Relaxed structures from a DFT study of N at the coincidence interface of Rh(111) with Ti(0001)

They can include metastable forms and reference structures, such as a clean host or a free molecule. Learned potentials proposed many of the starting structures, and made any amorphous part.

A periodic cell (NRh96Ti52), relaxed in r2SCAN with the first 29 atoms held:
149
Lattice="10.749 0 0 -5.3745 9.3089 0 -5.3745 3.103 22.1486" pbc="T T T"
Ti -4.969 7.659 18.939
Ti -3.785 2.795 19.011
Ti -0.864 3.446 18.991
Ti 2.001 4.011 18.991
Ti 4.849 4.749 19.002
Ti -2.893 5.594 19.023
Ti 0.08 6.21 18.991
Ti 2.954 6.893 19.023
Ti -1.983 8.308 19.002
Ti 0.976 9.065 19.011
Ti -7.024 9.92 19.002
Ti -4.219 10.489 19.023
Ti -1.349 11.116 19.011
Rh 0.406 4.556 21.026
Rh -6.277 6.887 21.047
Rh -3.647 6.912 21.047
Rh -4.983 9.177 21.047
Rh -2.258 4.454 21.055
Rh -4.87 4.568 21.092
Rh 3.139 4.638 21.051
Rh -1.033 6.882 21.051
Rh 1.65 6.914 21.055
Rh -7.695 9.118 21.092
Rh -2.342 9.29 21.092
Rh -6.264 11.456 21.051
Rh -3.549 11.609 21.055
Rh 0.303 9.237 21.178
Rh -8.971 11.435 21.178
Rh -0.864 11.614 21.178
Rh 1.777 0.653 1.214
Rh 4.456 0.665 1.184
Rh 7.125 0.703 1.184
Rh 9.816 0.719 1.217
Rh 0.418 3.005 1.188
Rh 3.092 2.981 1.183
Rh 5.758 2.995 1.184
Rh 8.445 3.018 1.185
Rh -0.946 5.321 1.188
Rh 1.743 5.345 1.188
Rh 4.398 5.319 1.217
Rh 7.086 5.321 1.214
Rh -2.251 7.635 1.217
Rh 0.426 7.672 1.184
Rh 3.101 7.699 1.214
Rh 5.78 7.661 1.254
Rh -0.939 2.247 3.383
Rh 1.752 2.227 3.386
Rh 4.433 2.22 3.374
Rh 7.117 2.237 3.374
Rh 3.077 4.548 3.383
Rh 5.763 4.546 3.383
Rh -2.285 4.555 3.386
Rh 0.405 4.557 3.386
Rh -3.621 6.874 3.392
Rh -0.923 6.876 3.383
Rh 1.749 6.888 3.386
Rh 4.425 6.885 3.392
Rh -4.962 9.221 3.392
Rh -2.264 9.202 3.383
Rh 0.415 9.213 3.374
Rh 3.092 9.231 3.383
Rh 5.773 6.098 5.545
Rh -3.613 8.436 5.545
Rh 4.429 8.448 5.545
Rh 0.42 1.464 5.561
Rh 3.108 1.462 5.565
Rh 5.78 1.454 5.568
Rh 8.467 1.458 5.566
Rh -0.935 3.775 5.576
Rh 1.752 3.789 5.576
Rh 4.433 3.781 5.566
Rh 7.121 3.764 5.566
Rh -2.281 6.091 5.56
Rh 0.398 6.108 5.576
Rh 3.077 6.117 5.561
Rh -0.935 8.434 5.566
Rh 1.735 8.447 5.565
Rh -3.632 5.29 7.724
Rh 4.408 5.348 7.723
Rh -2.281 7.628 7.723
Rh -4.97 7.66 7.672
Rh 3.059 7.688 7.725
Rh -6.286 10.004 7.723
Rh -3.584 10.002 7.724
Rh -2.263 2.999 7.773
Rh 0.424 3.017 7.768
Rh 3.09 3.026 7.774
Rh 5.767 3.006 7.77
Rh -0.937 5.311 7.768
Rh 1.73 5.344 7.768
Rh 0.39 7.647 7.772
Rh -0.932 9.976 7.769
Rh 1.755 9.999 7.769
Rh -3.674 6.834 9.849
Rh 4.414 6.955 9.853
Rh -4.901 9.198 9.85
Rh 5.696 4.56 10.025
Rh -2.24 9.14 10.026
Rh 3.133 9.286 10.026
Rh -0.852 2.208 10.056
Rh 1.833 2.217 10.068
Rh 4.456 2.205 10.064
Rh 7.09 2.227 10.064
Rh -2.336 4.493 10.069
Rh 0.405 4.558 10.087
Rh 3.07 4.645 10.055
Rh -1.002 6.822 10.054
Rh 1.718 6.964 10.07
Rh 0.418 9.242 10.062
Ti -2.138 2.238 12.1
Ti 0.749 2.913 12.123
Ti 3.686 3.509 12.099
Ti -4.072 4.277 12.126
Ti -1.187 5.078 12.123
Ti 1.656 5.671 12.122
Ti 4.563 6.291 12.061
Ti -3.175 7.285 12.06
Ti -0.326 7.916 12.1
Ti 2.409 8.566 12.128
Ti -5.543 9.394 12.061
Ti -2.492 10.125 12.128
Ti 0.409 10.758 12.181
N -4.966 7.656 12.611
Ti -3.731 2.653 14.435
Ti -0.846 3.37 14.383
Ti 2.06 4.061 14.382
Ti 4.92 4.722 14.433
Ti -2.868 5.494 14.42
Ti 0.008 6.234 14.382
Ti 2.859 6.919 14.419
Ti -1.992 8.378 14.433
Ti 0.828 9.089 14.436
Ti -7.079 9.873 14.432
Ti -4.147 10.557 14.419
Ti -1.25 11.232 14.435
Ti -4.969 7.661 14.486
Ti 0.798 2.871 16.744
Ti 3.713 3.559 16.744
Ti -4.136 4.373 16.715
Ti -1.25 5.055 16.745
Ti 1.666 5.738 16.744
Ti -6.24 6.405 16.71
Ti -3.25 7.183 16.709
Ti -0.385 7.918 16.744
Ti 2.521 8.578 16.714
Ti -5.419 9.386 16.711
Ti -2.543 10.022 16.714
Ti -7.488 11.496 16.744
Ti 0.404 10.761 16.77

A periodic cell (NRh96Ti52), relaxed in r2SCAN with the first 29 atoms held:
149
Lattice="10.749 0 0 -5.3745 9.3089 0 -5.3745 3.103 22.1486" pbc="T T T"
Ti -4.969 7.659 18.939
Ti -3.785 2.795 19.011
Ti -0.864 3.446 18.991
Ti 2.001 4.011 18.991
Ti 4.849 4.749 19.002
Ti -2.893 5.594 19.023
Ti 0.08 6.21 18.991
Ti 2.954 6.893 19.023
Ti -1.983 8.308 19.002
Ti 0.976 9.065 19.011
Ti -7.024 9.92 19.002
Ti -4.219 10.489 19.023
Ti -1.349 11.116 19.011
Rh 0.406 4.556 21.026
Rh -6.277 6.887 21.047
Rh -3.647 6.912 21.047
Rh -4.983 9.177 21.047
Rh -2.258 4.454 21.055
Rh -4.87 4.568 21.092
Rh 3.139 4.638 21.051
Rh -1.033 6.882 21.051
Rh 1.65 6.914 21.055
Rh -7.695 9.118 21.092
Rh -2.342 9.29 21.092
Rh -6.264 11.456 21.051
Rh -3.549 11.609 21.055
Rh 0.303 9.237 21.178
Rh -8.971 11.435 21.178
Rh -0.864 11.614 21.178
Rh 1.801 0.632 1.214
Rh 4.48 0.64 1.181
Rh 7.152 0.68 1.186
Rh 9.843 0.697 1.221
Rh 0.442 2.984 1.189
Rh 3.117 2.955 1.186
Rh 5.784 2.97 1.188
Rh 8.47 2.996 1.188
Rh -0.923 5.299 1.186
Rh 1.767 5.321 1.186
Rh 4.424 5.294 1.217
Rh 7.11 5.3 1.214
Rh -2.229 7.613 1.212
Rh 0.451 7.649 1.178
Rh 3.126 7.676 1.213
Rh 5.804 7.641 1.253
Rh -0.898 2.209 3.388
Rh 1.788 2.188 3.391
Rh 4.47 2.177 3.376
Rh 7.16 2.195 3.379
Rh -2.245 4.522 3.381
Rh 0.44 4.522 3.385
Rh 3.112 4.511 3.378
Rh 5.802 4.512 3.378
Rh -3.58 6.844 3.39
Rh -0.884 6.844 3.376
Rh 1.786 6.855 3.378
Rh 4.465 6.852 3.39
Rh -4.923 9.185 3.4
Rh -2.228 9.164 3.384
Rh 0.452 9.172 3.368
Rh 3.134 9.193 3.388
Rh 4.478 3.725 5.544
Rh 7.173 3.713 5.547
Rh 3.125 6.071 5.547
Rh 5.829 6.055 5.535
Rh 0.467 1.414 5.578
Rh 3.151 1.41 5.575
Rh 5.831 1.395 5.563
Rh 8.522 1.401 5.573
Rh -0.887 3.729 5.574
Rh 1.794 3.744 5.571
Rh -2.229 6.052 5.558
Rh 0.445 6.068 5.572
Rh -3.558 8.393 5.559
Rh -0.882 8.388 5.57
Rh 1.793 8.394 5.57
Rh 4.491 8.397 5.559
Rh 5.836 2.914 7.726
Rh -3.559 5.234 7.69
Rh 1.778 5.293 7.747
Rh 4.47 5.276 7.675
Rh -4.88 7.605 7.694
Rh 3.152 7.62 7.733
Rh -2.202 2.923 7.76
Rh 0.472 2.955 7.775
Rh 3.138 2.964 7.76
Rh -0.883 5.257 7.763
Rh -2.215 7.576 7.75
Rh 0.461 7.596 7.781
Rh -6.216 9.936 7.758
Rh -3.542 9.943 7.765
Rh -0.874 9.923 7.77
Rh 1.833 9.928 7.779
Rh 5.813 4.45 9.806
Rh 4.547 6.821 9.825
Rh -3.572 6.718 9.939
Rh -2.238 4.406 10.02
Rh 3.135 4.577 9.959
Rh -4.774 9.08 10.014
Rh -2.141 9.085 10.035
Rh -0.79 2.123 10.07
Rh 4.505 2.15 10.073
Rh 7.161 2.13 10.085
Rh 1.878 2.187 10.071
Rh 0.459 4.507 10.082
Rh -0.889 6.789 10.074
Rh 1.843 6.912 10.07
Rh 0.493 9.163 10.073
Rh 3.253 9.151 10.062
Ti -4.111 4.481 12.021
Ti -2.191 2.325 12.103
Ti 0.673 2.985 12.124
Ti 3.595 3.624 12.062
Ti -1.279 5.185 12.102
Ti 1.501 5.798 12.127
Ti 4.297 6.658 12.093
Ti -3.359 7.442 12.098
Ti -0.487 8.022 12.149
Ti -5.609 9.527 12.12
Ti -2.673 10.171 12.108
Ti 2.257 8.771 12.157
Ti 0.279 10.835 12.171
N 4.91 4.944 12.616
Ti -3.794 2.704 14.446
Ti -0.931 3.455 14.374
Ti 1.953 4.119 14.421
Ti -2.924 5.601 14.409
Ti -0.095 6.303 14.415
Ti 2.757 7.08 14.426
Ti -5.032 7.807 14.413
Ti -2.124 8.469 14.412
Ti -7.125 9.9 14.408
Ti -4.252 10.593 14.38
Ti 4.827 4.797 14.493
Ti 0.737 9.186 14.455
Ti -1.378 11.278 14.46
Ti 0.755 2.9 16.744
Ti -4.136 4.408 16.709
Ti -1.283 5.09 16.745
Ti 1.648 5.776 16.744
Ti -6.253 6.516 16.693
Ti -3.316 7.229 16.698
Ti -0.438 7.957 16.743
Ti 2.466 8.628 16.729
Ti -5.444 9.385 16.709
Ti -2.587 10.054 16.717
Ti -7.514 11.515 16.742
Ti 3.651 3.578 16.768
Ti 0.357 10.809 16.775

A periodic cell (NRh96Ti52), relaxed in r2SCAN with the first 29 atoms held:
149
Lattice="10.749 0 0 -5.3745 9.3089 0 -5.3745 3.103 22.1486" pbc="T T T"
Ti -4.969 7.659 18.939
Ti -3.785 2.795 19.011
Ti -0.864 3.446 18.991
Ti 2.001 4.011 18.991
Ti 4.849 4.749 19.002
Ti -2.893 5.594 19.023
Ti 0.08 6.21 18.991
Ti 2.954 6.893 19.023
Ti -1.983 8.308 19.002
Ti 0.976 9.065 19.011
Ti -7.024 9.92 19.002
Ti -4.219 10.489 19.023
Ti -1.349 11.116 19.011
Rh 0.406 4.556 21.026
Rh -6.277 6.887 21.047
Rh -3.647 6.912 21.047
Rh -4.983 9.177 21.047
Rh -2.258 4.454 21.055
Rh -4.87 4.568 21.092
Rh 3.139 4.638 21.051
Rh -1.033 6.882 21.051
Rh 1.65 6.914 21.055
Rh -7.695 9.118 21.092
Rh -2.342 9.29 21.092
Rh -6.264 11.456 21.051
Rh -3.549 11.609 21.055
Rh 0.303 9.237 21.178
Rh -8.971 11.435 21.178
Rh -0.864 11.614 21.178
Rh 1.799 0.66 1.216
Rh 4.477 0.674 1.187
Rh 7.148 0.71 1.182
Rh 9.84 0.725 1.215
Rh 0.44 3.011 1.187
Rh 3.113 2.986 1.187
Rh 5.779 3.002 1.189
Rh 8.467 3.024 1.184
Rh -0.925 5.329 1.188
Rh 4.419 5.324 1.218
Rh 7.106 5.329 1.215
Rh 1.763 5.35 1.187
Rh -2.231 7.644 1.217
Rh 0.448 7.681 1.182
Rh 3.121 7.703 1.21
Rh 5.799 7.668 1.252
Rh 1.784 2.237 3.388
Rh 4.466 2.232 3.384
Rh 7.154 2.244 3.375
Rh -0.903 2.252 3.382
Rh -2.251 4.566 3.378
Rh 0.44 4.567 3.384
Rh 3.11 4.56 3.385
Rh 5.795 4.561 3.384
Rh -3.589 6.889 3.389
Rh -0.887 6.89 3.379
Rh 1.787 6.9 3.382
Rh 4.456 6.899 3.392
Rh -4.932 9.231 3.395
Rh -2.232 9.215 3.388
Rh 0.453 9.224 3.372
Rh 3.127 9.238 3.381
Rh -2.234 6.109 5.546
Rh 5.814 6.122 5.546
Rh 0.463 1.474 5.572
Rh 3.151 1.478 5.574
Rh 5.825 1.469 5.568
Rh 8.512 1.463 5.566
Rh -0.892 3.784 5.563
Rh 1.794 3.801 5.575
Rh 4.476 3.801 5.566
Rh 7.163 3.777 5.551
Rh 0.442 6.121 5.57
Rh 3.121 6.132 5.568
Rh -3.567 8.455 5.55
Rh -0.885 8.453 5.562
Rh 1.785 8.454 5.571
Rh 4.476 8.459 5.56
Rh -2.213 2.991 7.74
Rh -3.582 5.313 7.689
Rh -0.882 5.318 7.743
Rh 4.46 5.38 7.734
Rh -4.914 7.692 7.687
Rh -2.215 7.658 7.71
Rh -3.534 10.026 7.746
Rh 0.477 3.022 7.767
Rh 3.147 3.048 7.775
Rh 5.816 3.028 7.765
Rh 1.788 5.356 7.768
Rh 0.452 7.661 7.765
Rh 3.13 7.694 7.758
Rh -6.224 10.011 7.754
Rh -0.873 10.005 7.775
Rh 1.809 10.009 7.766
Rh -3.572 6.874 9.795
Rh -2.267 4.497 9.907
Rh 5.786 4.628 9.963
Rh -0.929 6.838 10.026
Rh 4.521 7.026 9.983
Rh -4.775 9.224 9.977
Rh -2.131 9.158 10.027
Rh 3.182 9.307 10.035
Rh -0.808 2.219 10.085
Rh 7.153 2.245 10.06
Rh 1.897 2.276 10.062
Rh 4.53 2.256 10.09
Rh 0.46 4.563 10.066
Rh 3.138 4.691 10.056
Rh 1.782 6.98 10.071
Rh 0.496 9.253 10.059
Ti -1.295 5.066 12.046
Ti -3.374 7.362 12.044
Ti -2.216 2.105 12.11
Ti 0.66 2.869 12.126
Ti 3.594 3.489 12.099
Ti -4.219 4.14 12.107
Ti 1.574 5.638 12.116
Ti 4.398 6.286 12.124
Ti -0.418 7.92 12.104
Ti 2.388 8.488 12.136
Ti -5.63 9.323 12.102
Ti -2.677 10.12 12.096
Ti 0.295 10.66 12.18
N -3.084 5.584 12.609
Ti -0.913 3.337 14.411
Ti 2.002 4.016 14.378
Ti -0.042 6.196 14.41
Ti 2.813 6.899 14.392
Ti -5.072 7.712 14.414
Ti -2.077 8.414 14.424
Ti 0.789 9.046 14.44
Ti -7.117 9.802 14.42
Ti -4.24 10.473 14.37
Ti -1.336 11.207 14.417
Ti -3.82 2.582 14.465
Ti 4.824 4.682 14.452
Ti -2.979 5.494 14.484
Ti 0.765 2.851 16.74
Ti -4.19 4.334 16.736
Ti 1.649 5.724 16.739
Ti -6.23 6.43 16.688
Ti -3.33 7.228 16.698
Ti -0.427 7.897 16.743
Ti 2.485 8.565 16.715
Ti -5.447 9.344 16.709
Ti -2.573 10.028 16.71
Ti -7.514 11.476 16.748
Ti 3.683 3.552 16.752
Ti -1.256 5.04 16.756
Ti 0.363 10.734 16.772

A periodic cell (NRh96Ti52), relaxed in r2SCAN with the first 29 atoms held:
149
Lattice="10.749 0 0 -5.3745 9.3089 0 -5.3745 3.103 22.1486" pbc="T T T"
Ti -4.969 7.659 18.939
Ti -3.785 2.795 19.011
Ti -0.864 3.446 18.991
Ti 2.001 4.011 18.991
Ti 4.849 4.749 19.002
Ti -2.893 5.594 19.023
Ti 0.08 6.21 18.991
Ti 2.954 6.893 19.023
Ti -1.983 8.308 19.002
Ti 0.976 9.065 19.011
Ti -7.024 9.92 19.002
Ti -4.219 10.489 19.023
Ti -1.349 11.116 19.011
Rh 0.406 4.556 21.026
Rh -6.277 6.887 21.047
Rh -3.647 6.912 21.047
Rh -4.983 9.177 21.047
Rh -2.258 4.454 21.055
Rh -4.87 4.568 21.092
Rh 3.139 4.638 21.051
Rh -1.033 6.882 21.051
Rh 1.65 6.914 21.055
Rh -7.695 9.118 21.092
Rh -2.342 9.29 21.092
Rh -6.264 11.456 21.051
Rh -3.549 11.609 21.055
Rh 0.303 9.237 21.178
Rh -8.971 11.435 21.178
Rh -0.864 11.614 21.178
Rh 1.77 0.648 1.217
Rh 4.448 0.661 1.19
Rh 7.117 0.698 1.192
Rh 9.809 0.713 1.219
Rh 0.412 3.001 1.188
Rh 3.086 2.978 1.187
Rh 5.752 2.992 1.19
Rh 8.438 3.013 1.187
Rh -0.952 5.317 1.188
Rh 1.738 5.343 1.189
Rh 4.393 5.316 1.219
Rh 7.078 5.318 1.216
Rh -2.259 7.631 1.22
Rh 0.42 7.67 1.188
Rh 3.095 7.695 1.216
Rh 5.773 7.657 1.256
Rh -0.949 2.242 3.383
Rh 1.739 2.221 3.386
Rh 4.421 2.217 3.381
Rh 7.109 2.234 3.383
Rh 3.067 4.544 3.387
Rh 5.755 4.545 3.391
Rh -2.296 4.551 3.384
Rh 0.393 4.552 3.383
Rh -3.633 6.867 3.399
Rh -0.937 6.867 3.385
Rh 1.739 6.881 3.387
Rh 4.416 6.88 3.399
Rh -4.974 9.213 3.399
Rh -2.279 9.194 3.389
Rh 0.403 9.206 3.384
Rh 3.084 9.224 3.391
Rh 5.765 1.449 5.568
Rh 8.457 1.448 5.569
Rh 0.404 1.454 5.566
Rh 3.089 1.455 5.569
Rh -0.947 3.769 5.572
Rh 1.742 3.783 5.576
Rh 4.42 3.778 5.571
Rh 7.104 3.758 5.58
Rh -2.3 6.083 5.571
Rh 0.381 6.103 5.571
Rh 3.066 6.114 5.57
Rh 5.758 6.093 5.565
Rh -3.635 8.425 5.562
Rh -0.956 8.429 5.57
Rh 1.723 8.438 5.569
Rh 4.418 8.437 5.563
Rh -3.648 5.286 7.748
Rh -4.992 7.645 7.715
Rh -2.314 7.603 7.738
Rh 3.043 7.682 7.742
Rh -6.295 9.985 7.746
Rh -3.613 9.985 7.734
Rh -2.272 2.988 7.765
Rh 0.404 3.009 7.755
Rh 3.071 3.018 7.775
Rh 5.746 2.997 7.778
Rh -0.957 5.302 7.767
Rh 1.709 5.342 7.76
Rh 4.391 5.351 7.751
Rh 0.367 7.636 7.761
Rh -0.951 9.962 7.762
Rh 1.743 9.993 7.765
Rh 4.367 6.973 9.941
Rh -4.893 9.171 9.94
Rh -0.856 2.196 10.045
Rh 1.79 2.226 10.025
Rh 4.423 2.188 10.004
Rh 7.078 2.245 10.034
Rh 5.653 4.529 10.046
Rh 3.039 4.638 10.034
Rh -3.732 6.785 9.964
Rh -2.251 9.093 9.975
Rh 0.399 9.22 10.024
Rh 3.106 9.312 10.037
Rh -2.332 4.47 10.068
Rh 0.387 4.554 10.088
Rh -1.032 6.806 10.061
Rh 1.676 6.954 10.053
Ti -2.708 10.126 12.023
Ti -2.076 2.277 12.099
Ti 0.732 2.945 12.144
Ti 3.739 3.704 12.12
Ti -3.994 4.403 12.118
Ti -1.172 5.121 12.142
Ti 1.679 5.687 12.133
Ti 4.694 6.383 12.116
Ti -3.176 7.311 12.114
Ti -0.301 7.902 12.097
Ti 2.518 8.433 12.115
Ti -5.554 9.377 12.109
Ti 0.64 10.665 12.124
N 4.223 1.867 12.36
Ti -0.853 3.391 14.401
Ti 2.068 4.067 14.425
Ti -2.883 5.57 14.386
Ti 0.042 6.25 14.394
Ti 2.965 6.921 14.371
Ti -4.946 7.687 14.352
Ti -7.078 9.856 14.398
Ti -4.168 10.515 14.386
Ti -1.226 11.191 14.37
Ti -3.694 2.7 14.469
Ti 4.986 4.807 14.465
Ti -2.032 8.38 14.452
Ti 0.909 9.054 14.467
Ti 0.794 2.869 16.748
Ti 3.735 3.557 16.734
Ti -4.101 4.382 16.727
Ti -1.246 5.069 16.74
Ti 1.69 5.755 16.74
Ti -6.194 6.45 16.707
Ti -3.3 7.204 16.7
Ti -0.396 7.915 16.748
Ti 2.538 8.573 16.719
Ti -5.403 9.342 16.692
Ti -2.531 10.041 16.7
Ti -7.468 11.472 16.745
Ti 0.404 10.767 16.756

A periodic cell (NRh96Ti52), relaxed in r2SCAN with the first 29 atoms held:
149
Lattice="10.749 0 0 -5.3745 9.3089 0 -5.3745 3.103 22.1486" pbc="T T T"
Ti -4.969 7.659 18.939
Ti -3.785 2.795 19.011
Ti -0.864 3.446 18.991
Ti 2.001 4.011 18.991
Ti 4.849 4.749 19.002
Ti -2.893 5.594 19.023
Ti 0.08 6.21 18.991
Ti 2.954 6.893 19.023
Ti -1.983 8.308 19.002
Ti 0.976 9.065 19.011
Ti -7.024 9.92 19.002
Ti -4.219 10.489 19.023
Ti -1.349 11.116 19.011
Rh 0.406 4.556 21.026
Rh -6.277 6.887 21.047
Rh -3.647 6.912 21.047
Rh -4.983 9.177 21.047
Rh -2.258 4.454 21.055
Rh -4.87 4.568 21.092
Rh 3.139 4.638 21.051
Rh -1.033 6.882 21.051
Rh 1.65 6.914 21.055
Rh -7.695 9.118 21.092
Rh -2.342 9.29 21.092
Rh -6.264 11.456 21.051
Rh -3.549 11.609 21.055
Rh 0.303 9.237 21.178
Rh -8.971 11.435 21.178
Rh -0.864 11.614 21.178
Rh 1.76 0.632 1.212
Rh 4.439 0.642 1.179
Rh 7.108 0.683 1.188
Rh 9.799 0.7 1.219
Rh 0.401 2.987 1.188
Rh 3.075 2.959 1.176
Rh 5.742 2.975 1.179
Rh 8.428 2.998 1.189
Rh -0.962 5.301 1.19
Rh 1.727 5.327 1.188
Rh 4.383 5.299 1.214
Rh 7.07 5.301 1.215
Rh -2.268 7.612 1.219
Rh 0.409 7.652 1.184
Rh 3.084 7.68 1.214
Rh 5.765 7.641 1.253
Rh 4.403 2.187 3.346
Rh -0.964 2.218 3.386
Rh 1.727 2.195 3.385
Rh 7.088 2.208 3.379
Rh -2.313 4.525 3.392
Rh 0.379 4.526 3.389
Rh 3.05 4.512 3.377
Rh 5.738 4.512 3.382
Rh -3.647 6.842 3.398
Rh -0.954 6.844 3.389
Rh 1.721 6.856 3.382
Rh 4.401 6.851 3.387
Rh -4.986 9.189 3.391
Rh -2.293 9.17 3.385
Rh 0.38 9.181 3.374
Rh 3.065 9.201 3.382
Rh 5.739 6.042 5.543
Rh 3.042 6.066 5.547
Rh 1.691 8.412 5.55
Rh 4.398 8.403 5.531
Rh 0.389 1.426 5.56
Rh 3.066 1.417 5.573
Rh 5.731 1.415 5.561
Rh 8.429 1.421 5.559
Rh -0.967 3.739 5.581
Rh 1.718 3.746 5.579
Rh 4.395 3.718 5.551
Rh 7.085 3.723 5.575
Rh -2.318 6.053 5.576
Rh 0.361 6.072 5.577
Rh -3.648 8.394 5.553
Rh -0.979 8.396 5.574
Rh -3.668 5.244 7.749
Rh 4.365 5.28 7.712
Rh -5.005 7.585 7.658
Rh 3.009 7.63 7.669
Rh -6.328 9.954 7.697
Rh -2.303 2.956 7.774
Rh 0.38 2.972 7.769
Rh 3.039 2.964 7.782
Rh 5.728 2.952 7.771
Rh -0.983 5.272 7.778
Rh 1.682 5.296 7.769
Rh -2.333 7.573 7.758
Rh 0.334 7.609 7.767
Rh -3.655 9.927 7.764
Rh -0.984 9.924 7.777
Rh 1.711 9.956 7.762
Rh 4.351 6.809 9.752
Rh -4.963 9.115 9.834
Rh 3.025 9.214 9.857
Rh 5.609 4.477 10.045
Rh -3.757 6.737 10.002
Rh 1.649 6.9 10.042
Rh -0.89 2.146 10.058
Rh 1.772 2.116 10.105
Rh 4.39 2.147 10.082
Rh 7.058 2.177 10.081
Rh -2.35 4.429 10.071
Rh 0.359 4.52 10.084
Rh 3.008 4.557 10.071
Rh -1.06 6.786 10.071
Rh -2.319 9.091 10.057
Rh 0.368 9.206 10.104
N -6.483 8.237 11.288
Ti -2.068 2.294 12.114
Ti 0.832 3.017 12.118
Ti 3.785 3.616 12.142
Ti -3.981 4.452 12.091
Ti -1.148 5.145 12.137
Ti 1.74 5.743 12.136
Ti 4.695 6.514 12.145
Ti -3.137 7.359 12.125
Ti -0.298 7.956 12.101
Ti 2.528 8.586 12.181
Ti -5.362 9.524 12.197
Ti -2.385 10.178 12.162
Ti 0.472 10.864 12.18
Ti -3.679 2.742 14.434
Ti -0.785 3.414 14.387
Ti 2.112 4.125 14.419
Ti 5.013 4.811 14.437
Ti -2.852 5.59 14.38
Ti 0.07 6.302 14.385
Ti 2.948 6.976 14.435
Ti -4.896 7.72 14.434
Ti -1.981 8.438 14.427
Ti -7.018 9.901 14.445
Ti -4.053 10.614 14.44
Ti 0.863 9.163 14.463
Ti -1.184 11.287 14.454
Ti 3.741 3.598 16.748
Ti -4.107 4.399 16.716
Ti -1.23 5.083 16.739
Ti -6.183 6.457 16.7
Ti -3.261 7.22 16.706
Ti -0.373 7.944 16.746
Ti 2.533 8.604 16.719
Ti -5.378 9.377 16.7
Ti -2.51 10.053 16.727
Ti -7.458 11.52 16.748
Ti 0.817 2.892 16.751
Ti 1.69 5.764 16.751
Ti 0.434 10.793 16.777
